Relaxed point defects in PBrZn2 (I-42d)

Each is one defect in a periodic cell, named by the atoms that it adds and removes. Nearby atoms may have rearranged, and its site needn't be the most stable one. Unless it was free, the lattice is the bulk crystal's, which may come from another functional.

One Br vacancy (Br11P12Zn24, charge +1), relaxed in r2SCAN:
47
Lattice="2.8542 -8.5627 -5.7529 2.8542 8.5627 -5.7529 8.5627 -2.8542 5.7529" pbc="T T T"
P 5.688 -2.873 -8.663
Br 8.553 -0.008 -8.633
Zn 7.351 -2.02 -7.428
Zn 4.07 1.992 -7.434
Zn 4.33 -3.936 -7.176
Br 5.721 -5.716 -5.762
Br 5.691 5.702 -5.752
P 8.578 -2.851 -5.741
P 2.857 2.83 -5.744
Zn 9.609 -1.365 -4.369
Zn 3.898 4.29 -4.358
Zn 3.89 -7.131 -4.336
Zn 7.516 -4.305 -4.344
Zn 13.257 -4.277 -4.344
Zn 3.705 -1.645 -4.112
Zn 7.717 1.652 -4.093
P 2.87 -5.685 -2.91
P 8.553 -5.697 -2.877
Br 5.691 -2.857 -2.872
Br 11.411 -2.838 -2.905
P 2.849 0.016 -2.874
P 8.568 -0.015 -2.863
Br 11.413 2.847 -2.881
Br 5.719 2.851 -2.86
P 8.563 5.697 -2.879
Zn 1.407 -1.028 -1.454
Zn 7.142 -6.734 -1.427
Zn 9.983 -4.661 -1.447
Zn 4.216 -4.647 -1.397
Zn 7.118 -1.026 -1.44
Zn 4.304 1.006 -1.441
Zn 9.967 1.036 -1.395
Zn 7.192 4.663 -1.387
Br 8.549 -8.559 -0.022
P 5.701 -5.682 -0.021
P 11.428 -5.721 -0.044
Br 8.572 -2.861 -0.014
P 5.716 -0.003 0.014
Br 8.575 2.836 0.008
Zn 10.36 -7.158 1.373
Zn 6.76 -4.252 1.406
Zn 10.351 -1.475 1.398
Zn 4.685 -1.428 1.45
Zn 6.735 1.423 1.46
Br 8.575 -0.004 2.869
Zn 7.163 -1.825 4.269
P 8.564 -2.84 5.739

One Br vacancy (Br11P12Zn24, charge -1), relaxed in r2SCAN:
47
Lattice="2.8542 -8.5627 -5.7529 2.8542 8.5627 -5.7529 8.5627 -2.8542 5.7529" pbc="T T T"
P 5.764 -2.768 -8.498
Zn 4.162 -3.883 -7.323
Zn 4.147 1.881 -7.339
Zn 6.282 -1.584 -6.41
Br 5.722 -5.771 -5.816
P 8.317 -2.711 -5.784
Br 11.427 -0.077 -5.76
P 8.564 2.773 -5.759
P 2.922 -2.823 -5.728
P 2.92 2.882 -5.706
Zn 4.395 -1.128 -4.863
Zn 3.979 -7.155 -4.387
Zn 13.397 -4.361 -4.372
Zn 7.612 -4.247 -4.272
Zn 9.524 -1.445 -4.334
Zn 3.877 4.369 -4.241
Zn 7.651 1.505 -4.131
P 3.049 -0.155 -3.097
Br 5.738 -8.526 -2.921
P 2.887 -5.772 -2.91
P 8.592 -5.753 -2.889
Br 11.4 -2.826 -2.894
Br 11.406 2.814 -2.889
Br 5.736 2.854 -2.877
P 8.523 5.709 -2.887
P 8.573 -0.051 -2.798
Br 5.768 -2.995 -2.747
Zn 1.526 -1.023 -1.632
Zn 7.118 -6.81 -1.498
Zn 7.085 -1.147 -1.455
Zn 4.245 0.947 -1.505
Zn 6.869 4.927 -1.543
Zn 10.019 -4.779 -1.427
Zn 4.251 -4.722 -1.403
Zn 9.943 1.021 -1.319
P 0.116 -0.053 -0.088
Br 2.886 -2.893 -0.008
Br 8.539 -2.891 0.042
P 5.713 -0.004 -0.041
Br 8.573 2.862 0.004
Zn 6.694 -4.286 1.404
Zn 10.472 -1.474 1.443
Zn 6.766 1.437 1.365
Zn 10.47 -7.103 1.45
Zn 4.675 -1.338 1.476
Br 8.579 -0.09 2.816
Zn 7.134 -1.905 4.33

One P vacancy (Br12P11Zn24, charge +3), relaxed in r2SCAN:
47
Lattice="2.8542 -8.5627 -5.7529 2.8542 8.5627 -5.7529 8.5627 -2.8542 5.7529" pbc="T T T"
P 5.765 -2.828 -8.653
P 5.666 2.815 -8.627
Zn 4.392 -3.818 -7.114
Zn 7.038 -1.724 -7.124
Zn 4.353 1.75 -7.099
P 8.5 -2.832 -5.793
Br 5.731 -5.754 -5.73
P 2.926 -2.789 -5.735
Br 5.733 0.025 -5.725
P 2.86 2.773 -5.732
Br 5.649 5.664 -5.745
Zn 9.48 -1.414 -4.352
Zn 3.929 -1.335 -4.298
Zn 7.547 1.508 -4.27
Zn 3.834 4.166 -4.255
Zn 7.542 -4.184 -4.248
Zn 12.576 -4.707 -3.873
Zn 4.531 -6.774 -3.846
Br 5.772 -8.611 -2.881
P 8.57 -5.678 -2.884
Br 5.683 -2.836 -2.867
Br 11.374 -2.83 -2.911
P 8.558 0.029 -2.891
Br 11.418 2.762 -2.879
P 8.583 5.632 -2.865
P 2.809 0.054 -2.848
Br 5.676 2.852 -2.843
Zn 9.587 -9.744 -1.928
Zn 1.803 -1.679 -1.89
Zn 4.272 -4.663 -1.458
Zn 7.132 -1.031 -1.491
Zn 7.048 4.703 -1.474
Zn 7.176 -6.656 -1.398
Zn 9.969 -4.719 -1.383
Zn 10.041 0.905 -1.449
Zn 4.31 0.961 -1.422
Br 8.625 -8.542 -0.013
P 5.696 -5.672 -0.004
Br 8.558 -2.882 -0.009
P 5.739 -0.046 0
Br 8.53 2.877 -0.019
Zn 10.52 -7.186 1.338
Zn 6.791 -4.211 1.34
Zn 4.737 -1.549 1.357
Zn 10.299 -1.537 1.352
Zn 6.675 1.48 1.377
Br 8.596 0.054 2.895

One P vacancy (Br12P11Zn24, charge -3), relaxed in r2SCAN:
47
Lattice="2.8542 -8.5627 -5.7529 2.8542 8.5627 -5.7529 8.5627 -2.8542 5.7529" pbc="T T T"
Zn 5.915 -1.171 -10.456
P 5.777 -2.759 -8.716
Br 8.689 -0.078 -8.507
Zn 4.316 -3.735 -7.275
Zn 4.247 1.913 -7.284
Zn 7.272 -1.927 -7.246
Br 5.722 -5.644 -5.806
P 8.534 2.814 -5.781
P 2.872 2.888 -5.762
P 8.611 -2.885 -5.691
Br 5.683 0.009 -5.745
Br 11.29 0.04 -5.675
Br 5.928 5.532 -5.575
Zn 2.896 -7.325 -4.784
Zn 7.498 -4.38 -4.374
Zn 7.461 1.395 -4.341
Zn 3.96 4.289 -4.306
Zn 3.737 -1.383 -4.247
Zn 9.593 -1.429 -4.238
P 2.858 -5.745 -3
Br 11.292 2.692 -3.046
P 8.535 -5.728 -2.861
Br 5.671 -2.851 -2.883
Br 11.323 -2.794 -2.802
P 8.478 -0.009 -2.849
Br 5.705 2.78 -2.83
P 2.681 -0.038 -2.744
Zn 4.219 -4.765 -1.471
Zn 9.952 -4.598 -1.467
Zn 7.149 -6.833 -1.402
Zn 7.055 -1.035 -1.402
Zn 9.925 1.034 -1.419
Zn 7.274 4.719 -1.35
Zn 0.923 -0.874 -1.296
Zn 4.169 0.96 -1.348
P 11.399 -5.662 -0.038
Br 8.519 -2.847 0.003
Br 8.553 2.829 -0.036
P 5.656 -0.027 0.078
Zn 10.345 -7.12 1.405
Zn 6.773 1.477 1.396
Zn 6.593 -4.346 1.503
Zn 10.481 -1.376 1.501
Zn 4.774 -1.47 1.63
Br 8.646 0.213 2.701
P 5.922 -2.833 3.045
Zn 7.723 -2.016 4.428

One P vacancy (Br12P11Zn24, charge +1), relaxed in r2SCAN:
47
Lattice="2.8542 -8.5627 -5.7529 2.8542 8.5627 -5.7529 8.5627 -2.8542 5.7529" pbc="T T T"
P 5.686 -2.514 -8.872
P 5.649 2.785 -8.678
Zn 4.083 -3.508 -7.595
Zn 7.055 -1.897 -7.182
Zn 4.218 1.748 -7.208
Zn 12.813 -2.555 -6.514
P 8.523 -2.881 -5.782
P 2.888 -2.806 -5.801
Br 11.436 -0.056 -5.751
Br 5.665 0.018 -5.773
P 8.517 2.873 -5.756
Br 5.714 -5.819 -5.708
Zn 13.408 -3.731 -4.526
Zn 9.535 -1.41 -4.358
Zn 3.89 -1.329 -4.381
Zn 3.716 4.414 -4.429
Zn 7.539 -4.253 -4.262
Zn 7.445 1.51 -4.269
Zn 4.481 -6.871 -3.89
P 8.564 -5.704 -2.853
Br 5.649 -2.875 -2.874
P 8.47 -0.007 -2.929
P 2.809 0.053 -2.877
Br 11.409 2.71 -2.944
Br 5.601 2.87 -2.896
Br 5.827 -8.608 -2.835
Br 11.31 -2.796 -2.843
P 8.705 5.625 -2.659
Zn 1.718 -1.654 -1.941
Zn 4.218 -4.694 -1.464
Zn 7.114 -1.083 -1.462
Zn 7.027 4.569 -1.496
Zn 9.927 -4.618 -1.394
Zn 9.828 0.915 -1.374
Zn 7.209 -6.709 -1.334
Zn 4.21 0.884 -1.291
Br 2.789 -2.874 -0.088
Br 8.514 2.808 -0.062
P 5.789 -0.012 0.049
P 11.385 -0.02 -0.018
Br 8.526 -2.85 0.055
Zn 10.479 -7.298 1.193
Zn 6.667 -4.261 1.447
Zn 6.828 1.497 1.432
Zn 10.28 -1.345 1.472
Zn 5.118 -1.316 1.734
Br 8.637 0.123 2.869

One P vacancy (Br12P11Zn24, charge -1), relaxed in r2SCAN:
47
Lattice="2.8542 -8.5627 -5.7529 2.8542 8.5627 -5.7529 8.5627 -2.8542 5.7529" pbc="T T T"
Zn 5.546 -0.959 -9.935
P 5.758 -2.857 -8.694
Br 8.679 -0.042 -8.506
Zn 4.227 -3.806 -7.286
Zn 4.228 1.876 -7.26
Zn 7.214 -1.957 -7.2
Br 5.663 -5.727 -5.769
Br 5.671 -0.016 -5.793
P 8.513 2.813 -5.815
P 8.583 -2.918 -5.687
Br 11.412 -0.047 -5.722
Zn 7.484 1.372 -4.377
Zn 3.939 4.314 -4.409
Zn 7.48 -4.375 -4.328
Zn 9.63 -1.453 -4.282
Zn 3.839 -1.421 -4.281
Zn 3.541 -7.36 -4.092
Br 11.337 2.784 -2.979
P 2.788 -5.578 -2.914
Br 5.684 -2.855 -2.862
Br 11.406 -2.812 -2.856
P 8.52 -0.018 -2.901
Br 5.686 2.812 -2.889
P 8.574 -5.713 -2.848
P 2.897 0.052 -2.821
P 8.472 5.619 -2.85
Zn 1.099 -0.563 -1.558
Zn 4.261 -4.64 -1.47
Zn 9.984 -4.583 -1.455
Zn 7.2 -6.797 -1.385
Zn 7.131 -1.03 -1.418
Zn 9.917 1.051 -1.45
Zn 7.113 4.538 -1.372
Zn 4.299 1.077 -1.348
P 11.402 -5.662 -0.027
Br 2.815 -2.776 0.013
Br 8.54 -2.845 0.042
P 11.396 0.037 -0.038
Br 8.562 2.832 -0.031
P 5.734 -0.003 0.056
Zn 10.26 -7.111 1.333
Zn 6.627 -4.371 1.445
Zn 4.679 -1.421 1.492
Zn 10.458 -1.346 1.492
Zn 6.802 1.445 1.461
Br 8.613 0.048 2.863
Zn 7.496 -2.558 4.102

One P vacancy (Br12P11Zn24, charge +2, atomic moments summing to 0.5 μB), relaxed in r2SCAN:
47
Lattice="2.8542 -8.5627 -5.7529 2.8542 8.5627 -5.7529 8.5627 -2.8542 5.7529" pbc="T T T"
P 5.701 -2.854 -8.655
Br 8.577 -0.315 -8.702
P 5.685 2.727 -8.657
Zn 7.067 -1.773 -7.188
Zn 4.392 -3.854 -7.079
Zn 4.351 1.754 -7.116
Br 5.782 -5.694 -5.813
P 8.53 -2.808 -5.802
P 2.945 -2.813 -5.685
Br 5.747 0.012 -5.736
Br 5.576 5.691 -5.73
Zn 9.545 -1.339 -4.427
Zn 7.621 -4.202 -4.281
Zn 3.993 -1.349 -4.284
Zn 7.562 1.505 -4.285
Zn 3.786 4.156 -4.253
Zn 12.516 -4.718 -3.858
Zn 4.943 -6.473 -3.485
P 8.642 -5.674 -2.89
Br 5.708 -2.84 -2.877
Br 11.358 -2.826 -2.896
P 2.837 0.047 -2.863
P 8.554 0.013 -2.906
Br 11.412 2.757 -2.88
Br 5.674 2.858 -2.866
P 8.621 5.627 -2.849
Zn 1.801 -1.674 -1.914
Zn 9.552 -9.745 -1.843
Zn 6.839 -6.371 -1.74
Zn 7.081 -1.04 -1.544
Zn 10.022 0.895 -1.454
Zn 7.057 4.707 -1.487
Zn 10.018 -4.755 -1.36
Zn 4.105 -4.7 -1.363
Zn 4.266 1.006 -1.38
Br 8.632 -8.534 0.029
P 5.665 -5.602 0.032
Br 8.575 -2.894 -0.019
P 5.711 -0.078 -0.013
P 11.41 -0.099 0.01
Br 8.519 2.843 -0.033
Zn 10.552 -7.247 1.356
Zn 6.843 -4.2 1.36
Zn 10.298 -1.554 1.351
Zn 4.712 -1.529 1.423
Zn 6.653 1.421 1.384
Br 8.577 0.017 2.904

One P vacancy (Br12P11Zn24, charge -2, atomic moments summing to 0.5 μB), relaxed in r2SCAN:
47
Lattice="2.8542 -8.5627 -5.7529 2.8542 8.5627 -5.7529 8.5627 -2.8542 5.7529" pbc="T T T"
P 5.684 2.736 -8.768
P 5.793 -2.716 -8.726
Br 8.695 -0.093 -8.554
Zn 4.29 -3.664 -7.293
Zn 7.314 -1.906 -7.268
Zn 4.224 1.852 -7.262
Br 5.699 -5.612 -5.836
P 8.527 2.794 -5.779
P 8.616 -2.884 -5.698
Br 5.633 -0.01 -5.68
Br 11.292 0.023 -5.677
P 2.883 2.897 -5.748
Br 5.948 5.519 -5.571
Zn 2.951 -7.23 -4.905
Zn 3.013 7.279 -4.804
Zn 7.491 -4.363 -4.376
Zn 7.438 1.388 -4.328
Zn 3.989 4.289 -4.29
Zn 3.694 -1.394 -4.203
Zn 9.579 -1.439 -4.224
Br 11.346 2.712 -3.004
P 8.519 -5.717 -2.862
Br 5.632 -2.854 -2.877
Br 11.332 -2.809 -2.814
P 8.479 -0.004 -2.844
Br 5.7 2.796 -2.806
P 2.632 -0.003 -2.719
Zn 4.255 -4.813 -1.533
Zn 9.942 -4.594 -1.465
Zn 7.14 -6.839 -1.414
Zn 7.055 -1.028 -1.402
Zn 9.93 1.023 -1.41
Zn 1.002 -0.905 -1.269
Zn 4.144 0.988 -1.32
Zn 7.324 4.715 -1.301
P 11.376 -5.655 -0.021
Br 8.521 -2.838 0.013
Br 8.579 2.833 -0.006
P 5.655 -0.015 0.074
Zn 10.343 -7.161 1.386
Zn 6.758 1.493 1.398
Zn 6.658 -4.365 1.47
Zn 10.44 -1.352 1.496
Zn 4.821 -1.465 1.642
Br 8.641 0.219 2.739
P 5.971 -2.865 3.043
Zn 7.646 -1.936 4.432

One Zn vacancy (Br12P12Zn23, charge -2), relaxed in r2SCAN:
47
Lattice="2.8542 -8.5627 -5.7529 2.8542 8.5627 -5.7529 8.5627 -2.8542 5.7529" pbc="T T T"
P 5.82 2.562 -8.795
P 5.719 -2.769 -8.626
Br 8.621 -0.084 -8.557
Zn 4.265 2.185 -7.269
Zn 4.307 -3.855 -7.207
Zn 7.216 -1.827 -7.193
Br 5.772 -5.614 -5.851
P 8.546 2.81 -5.784
P 8.595 -2.86 -5.711
Br 5.717 -0.042 -5.688
Br 11.358 -0.008 -5.715
Br 5.699 5.717 -5.718
P 3.012 -8.198 -5.623
Zn 7.519 -4.351 -4.367
Zn 7.521 1.359 -4.355
Zn 13.519 -4.055 -4.32
Zn 3.905 -1.429 -4.321
Zn 9.646 -1.432 -4.276
Zn 3.893 4.402 -4.348
P 8.524 -5.75 -2.869
Br 5.693 -2.856 -2.886
P 2.841 0.001 -2.888
P 8.54 -0.017 -2.855
Br 5.687 2.845 -2.9
Br 11.363 2.849 -2.885
P 8.517 5.654 -2.914
Br 11.339 -2.879 -2.834
Zn 4.15 -4.91 -1.484
Zn 9.99 -4.69 -1.484
Zn 7.066 -1.046 -1.458
Zn 7.119 -6.864 -1.437
Zn 1.31 -0.813 -1.399
Zn 4.201 1.085 -1.395
Zn 9.935 1.108 -1.447
Zn 7.12 4.642 -1.424
P 11.413 -5.709 -0.01
Br 8.533 -2.87 0.015
P 5.661 -0.004 0.002
P 11.372 0.094 0.016
Br 8.523 2.856 -0.01
Zn 10.591 -7.27 1.436
Zn 6.716 -4.372 1.449
Zn 10.393 -1.389 1.446
Zn 6.742 1.398 1.443
Zn 4.614 -1.392 1.491
Br 8.593 0.049 2.801
Zn 7.134 -2.185 4.372

One Zn vacancy (Br12P12Zn23, charge -1, atomic moments summing to 0.5 μB), relaxed in r2SCAN:
47
Lattice="2.8542 -8.5627 -5.7529 2.8542 8.5627 -5.7529 8.5627 -2.8542 5.7529" pbc="T T T"
P 5.66 2.432 -8.988
P 5.693 -2.798 -8.626
Br 8.623 -0.083 -8.56
Zn 4.297 1.825 -7.268
Zn 7.226 -1.854 -7.232
Zn 4.325 -3.843 -7.136
Br 5.785 -5.631 -5.844
P 8.598 -2.891 -5.75
Br 11.321 -0.019 -5.776
P 8.493 2.806 -5.839
P 2.9 2.903 -5.817
Br 5.649 -0.045 -5.709
P 2.859 -8.087 -5.402
Zn 7.519 -4.36 -4.385
Zn 7.463 1.354 -4.401
Zn 3.861 4.427 -4.411
Zn 9.55 -1.439 -4.3
Zn 13.348 -4.03 -4.165
Zn 3.768 -1.501 -4.153
Br 11.367 2.781 -2.97
P 8.529 -5.747 -2.878
Br 5.634 -2.937 -2.891
P 8.513 0.003 -2.885
Br 5.725 2.887 -2.918
Br 11.296 -2.902 -2.808
P 2.826 0.075 -2.79
Zn 4.352 -5.187 -1.868
Zn 7.112 -6.851 -1.462
Zn 10.025 1.067 -1.539
Zn 9.915 -4.714 -1.404
Zn 7.127 -1.03 -1.41
Zn 4.35 1.139 -1.437
Zn 7.208 4.662 -1.423
Zn 1.568 -0.524 -0.978
P 11.387 -5.712 0.03
Br 8.543 -2.859 0.005
P 5.707 0.007 0.024
Br 8.602 2.873 -0.006
Br 2.762 -2.674 0.058
Zn 10.409 -7.305 1.328
Zn 6.717 -4.357 1.379
Zn 6.793 1.433 1.438
Zn 4.655 -1.393 1.512
Zn 10.464 -1.326 1.47
P 5.776 -2.886 2.856
Br 8.609 0.043 2.854
Zn 7.152 -1.928 4.394

One interstitial Br atom (Br13P12Zn24, charge +1), loosely relaxed in r2SCAN:
49
Lattice="2.8542 -8.5627 -5.7529 2.8542 8.5627 -5.7529 8.5627 -2.8542 5.7529" pbc="T T T"
P 5.758 -2.889 -8.725
P 5.67 2.818 -8.668
Zn 4.212 -3.834 -7.383
Zn 7.211 -1.894 -7.299
Zn 4.282 1.735 -7.222
Br 6.149 0.103 -6.197
P 8.659 -2.884 -5.86
P 2.893 2.758 -5.737
Br 5.62 -5.48 -5.571
Zn 4.286 -2.228 -4.475
Zn 7.7 -4.302 -4.392
Zn 13.289 -4.323 -4.41
Zn 9.577 -1.439 -4.388
Zn 7.681 1.531 -4.369
Zn 3.963 4.186 -4.328
Zn 3.886 -7.24 -4.239
Br 4.336 0.045 -3.733
Br 5.839 -8.556 -2.989
Br 5.851 2.968 -2.959
P 8.668 -5.669 -2.897
Br 11.463 -2.871 -2.928
P 8.613 0.026 -2.946
Br 11.464 2.77 -2.911
Br 5.864 -2.99 -2.815
P 2.413 0.33 -2.501
Zn 6.961 -0.746 -1.647
Zn 7.212 4.657 -1.567
Zn 7.191 -6.719 -1.541
Zn 10.029 -4.493 -1.496
Zn 4.242 -4.806 -1.434
Zn 1.368 -1.402 -1.388
Zn 10.046 0.946 -1.43
Zn 3.838 1.165 -0.911
Br 8.565 -8.621 -0.06
P 11.312 -5.813 -0.126
P 5.837 -5.646 -0.079
Br 2.899 -2.907 -0.067
P 0.086 -0.016 -0.058
Br 8.642 2.831 -0.076
Br 8.625 -2.796 -0.038
P 5.642 0.126 -0.048
Zn 10.342 -7.283 1.32
Zn 6.856 -4.175 1.298
Zn 6.788 1.548 1.326
Zn 4.829 -1.355 1.46
Zn 10.142 -1.293 1.454
P 5.824 -2.852 2.814
Br 8.452 0.085 2.794
Zn 7.18 -1.842 4.307

One interstitial Br atom (Br13P12Zn24, charge -1), loosely relaxed in r2SCAN:
49
Lattice="2.8542 -8.5627 -5.7529 2.8542 8.5627 -5.7529 8.5627 -2.8542 5.7529" pbc="T T T"
P 5.734 -2.968 -8.654
Br 8.573 -0.022 -8.608
Zn 4.498 1.785 -7.442
Zn 7.15 -1.838 -7.262
Zn 4.392 -3.78 -7.04
P 3.134 2.733 -5.944
P 8.571 -2.8 -5.767
Br 5.803 0.014 -5.798
P 2.994 -2.597 -5.688
P 2.903 8.317 -5.718
Br 5.888 -5.638 -5.646
Br 11.193 0.109 -5.554
Zn 3.835 -7.077 -4.606
Zn 3.907 4.169 -4.358
Zn 13.176 -4.438 -4.306
Zn 7.687 -4.289 -4.298
Zn 9.498 -1.315 -4.324
Zn 7.557 1.5 -4.297
Zn 3.959 -1.218 -4.205
P 2.983 -5.647 -3.086
Br 11.472 -2.852 -2.956
Br 5.724 -2.813 -2.906
P 2.734 0.126 -2.869
Br 5.712 2.872 -2.893
P 8.64 -5.743 -2.845
P 8.485 0.037 -2.818
Zn 4.321 -4.654 -1.536
Zn 10.112 -4.674 -1.488
Zn 1.401 -1.159 -1.539
Zn 4.153 1.191 -1.491
Zn 7.221 4.856 -1.451
Br 11.272 -8.507 -1.355
Zn 7.161 -6.754 -1.419
Zn 7.018 -0.998 -1.435
Zn 9.919 0.81 -1.253
Br 8.544 -2.949 -0.169
Br 8.523 3.126 -0.188
Br 2.877 -2.913 -0.073
P 5.512 0.05 -0.111
P 5.696 -5.679 -0.048
Zn 10.497 -1.566 1.127
Zn 10.467 -7.072 1.254
Br 8.774 0.252 1.286
Zn 6.594 1.405 1.344
Zn 6.77 -4.293 1.405
Zn 4.604 -1.343 1.405
Br 8.569 -5.673 2.776
P 5.734 -2.772 2.755
Zn 7.256 -2.108 4.271

One interstitial P atom (Br12P13Zn24, charge +1), loosely relaxed in r2SCAN:
49
Lattice="2.8542 -8.5627 -5.7529 2.8542 8.5627 -5.7529 8.5627 -2.8542 5.7529" pbc="T T T"
Br 8.525 0.048 -8.601
P 5.514 2.956 -8.6
P 5.925 -2.899 -8.45
Zn 4.077 1.915 -7.17
Zn 4.39 -3.845 -7.105
Zn 7.243 -1.699 -7.062
P 2.891 -2.822 -5.787
Br 5.606 0.065 -5.819
P 2.88 -8.541 -5.705
Br 5.685 -5.728 -5.67
P 8.594 -2.875 -5.672
Br 5.683 5.743 -5.733
P 2.932 2.87 -5.351
Zn 7.484 1.341 -4.561
Zn 2.42 6.701 -4.574
Zn 7.48 -4.31 -4.309
Zn 3.905 -1.468 -4.278
Zn 9.748 -1.512 -4.293
Zn 3.734 -7.128 -4.151
Zn 4.127 3.948 -3.706
P 8.493 -0.048 -3.082
Br 5.69 -2.823 -2.889
P 2.922 0.055 -2.905
P 8.558 5.703 -2.873
P 8.554 -5.656 -2.829
Br 11.392 -2.752 -2.749
Br 5.958 2.697 -2.658
Zn 9.989 1.396 -2.344
Zn 7.059 -6.659 -1.469
Zn 4.168 -4.557 -1.515
Zn 10.073 -4.626 -1.491
Zn 7.039 4.796 -1.501
Zn 7.209 -0.907 -1.405
Zn 1.6 -0.834 -1.327
Zn 4.241 1.035 -1.338
P 10.779 1.904 -0.298
Br 8.525 -8.579 -0.053
P 5.581 -5.634 -0.104
Br 8.549 -2.7 -0.034
P 5.682 -0.041 0.034
Br 8.521 2.613 0.362
Zn 10.353 -7.168 1.258
Zn 6.617 -4.211 1.308
Zn 4.625 -1.498 1.414
Zn 10.128 -1.446 1.614
Zn 6.581 1.319 1.59
Br 8.624 -5.455 2.333
Br 8.525 -0.047 3.02
Zn 7.105 -1.888 4.368

One interstitial P atom (Br12P13Zn24, charge +3), relaxed in r2SCAN:
49
Lattice="2.8542 -8.5627 -5.7529 2.8542 8.5627 -5.7529 8.5627 -2.8542 5.7529" pbc="T T T"
P 5.702 -2.662 -8.73
P 5.744 2.759 -8.655
Br 8.62 0.019 -8.536
Zn 4.181 -3.603 -7.306
Zn 7.084 -1.765 -7.167
Zn 4.302 1.766 -7.198
P 3.02 -8.407 -5.716
Br 5.692 -5.605 -5.719
P 8.485 -2.797 -5.728
Br 11.439 0.001 -5.71
P 2.919 2.774 -5.677
P 8.573 2.829 -5.68
Br 5.786 5.569 -5.655
Br 5.632 0.028 -5.593
Zn 13.035 -4.226 -4.411
Zn 9.592 -7.042 -4.255
Zn 7.506 -4.212 -4.266
Zn 3.958 -1.393 -4.296
Zn 4.237 -7.105 -4.204
Zn 9.51 -1.446 -4.233
Zn 7.508 1.462 -4.212
Zn 3.799 4.216 -4.165
Br 11.421 -2.822 -2.933
Br 11.478 2.502 -2.876
P 8.532 -5.624 -2.836
Br 5.573 -2.752 -2.799
P 8.528 0.008 -2.807
Br 5.606 2.841 -2.762
P 8.531 5.677 -2.756
P 2.694 0.091 -2.598
Zn 1.971 -2.117 -1.859
Zn 9.811 -10.177 -1.366
Zn 7.163 -6.68 -1.384
Zn 4.329 -4.81 -1.449
Zn 9.917 -4.624 -1.37
Zn 7.036 -0.963 -1.431
Zn 7.021 4.672 -1.387
Zn 9.929 0.876 -1.273
Zn 4.216 1.175 -1.154
Br 8.579 2.908 -0.006
P 11.377 -5.613 0.065
Br 8.519 -2.835 0.077
P 5.714 0.049 0.097
Zn 10.485 -7.278 1.334
Zn 10.292 -1.535 1.329
Zn 6.632 -4.169 1.408
Zn 4.791 -1.316 1.631
Br 8.556 0.158 2.907
P 9.124 -2.942 3.766

One interstitial P atom (Br12P13Zn24, charge -1), loosely relaxed in r2SCAN:
49
Lattice="2.8542 -8.5627 -5.7529 2.8542 8.5627 -5.7529 8.5627 -2.8542 5.7529" pbc="T T T"
P 5.664 -2.908 -8.687
Br 8.549 -0.013 -8.651
P 5.664 2.797 -8.698
Zn 7.031 -1.817 -7.252
Zn 4.245 1.639 -7.315
Zn 4.278 -3.968 -7.231
Br 5.71 -5.791 -5.795
P 2.892 -2.86 -5.804
P 8.412 -2.816 -5.76
Br 5.622 -0.026 -5.781
P 8.426 2.83 -5.767
Br 11.258 -0.015 -5.679
Zn 3.965 4.451 -4.485
Zn 3.898 -7.178 -4.351
Zn 13.112 -4.379 -4.353
Zn 9.418 -1.362 -4.35
Zn 7.39 -4.204 -4.267
Zn 3.909 -1.56 -4.27
Zn 7.433 1.457 -4.265
Zn 9.452 -7.069 -4.217
Br 5.637 -2.915 -2.891
Br 11.34 -2.885 -2.872
P 8.56 0.094 -2.86
Br 5.622 2.868 -2.906
P 8.497 5.677 -2.866
P 8.426 -5.633 -2.838
P 3.036 -0.133 -2.743
Br 10.958 -8.434 -2.338
Zn 10.414 1.174 -2.144
Zn 4.274 -4.711 -1.569
Zn 7.053 -6.74 -1.405
Zn 9.913 -4.729 -1.396
Zn 4.5 1.005 -1.429
Zn 7.069 4.751 -1.368
Zn 1.528 -1.031 -1.309
Zn 8.058 -0.473 -0.678
P 11.61 0.34 -0.393
Br 8.472 -3.091 -0.038
Br 2.988 -2.779 0.025
P 5.904 -0.006 0.016
Br 8.366 3.106 0.022
P 11.396 5.622 0.037
P 9.776 0.187 0.763
Zn 10.433 -7.223 1.292
Zn 6.622 -4.24 1.335
Zn 4.813 -1.349 1.457
Zn 10.352 -1.628 1.803
Br 8.689 -5.463 2.612
Zn 7.109 -1.952 4.339

One interstitial P atom (Br12P13Zn24, charge -3), relaxed in r2SCAN:
49
Lattice="2.8542 -8.5627 -5.7529 2.8542 8.5627 -5.7529 8.5627 -2.8542 5.7529" pbc="T T T"
P 5.619 -2.852 -8.674
Br 8.608 -0.082 -8.605
Zn 7.214 -1.891 -7.361
Zn 4.723 1.784 -7.365
Zn 4.261 -3.613 -7.061
P 3.256 2.449 -5.874
Br 5.86 -5.579 -5.783
P 8.546 -2.874 -5.819
Br 5.873 -0.123 -5.835
P 2.965 8.358 -5.754
P 2.86 -2.606 -5.626
Br 11.207 0.094 -5.53
Zn 3.756 -6.841 -4.884
Zn 9.46 -1.408 -4.356
Zn 2.561 4.044 -4.418
Zn 7.617 -4.315 -4.303
Zn 13.101 -4.248 -4.295
Zn 4.012 -1.233 -4.255
Zn 7.585 1.544 -4.193
P 3.018 -5.618 -3.133
Br 5.77 -2.855 -2.978
Br 11.41 -2.82 -2.959
P 8.619 -5.764 -2.863
P 8.531 -0.013 -2.858
P 2.826 0.097 -2.871
Br 5.787 2.878 -2.892
Zn 4.398 -4.584 -1.617
Zn 4.303 1.183 -1.575
Br 11.253 -8.49 -1.507
Zn 7.186 4.788 -1.509
Zn 7.172 -6.804 -1.428
Zn 9.985 -4.674 -1.429
Zn 1.603 -1.163 -1.43
Zn 9.985 0.423 -1.165
Zn 7.516 -0.513 -0.858
Br 8.545 3.268 -0.154
P 5.66 -5.747 -0.091
Br 8.466 -3.066 -0.12
Br 2.988 -2.9 -0.131
P 5.56 0.216 0.003
P 8.912 0.304 1.087
Zn 6.744 -4.349 1.343
Zn 10.297 -1.521 1.322
Zn 4.693 -1.377 1.304
Zn 10.311 -6.979 1.436
Zn 6.911 1.342 1.547
P 5.729 -2.824 2.714
Br 8.587 -5.652 2.847
Zn 7.35 -2.187 4.134
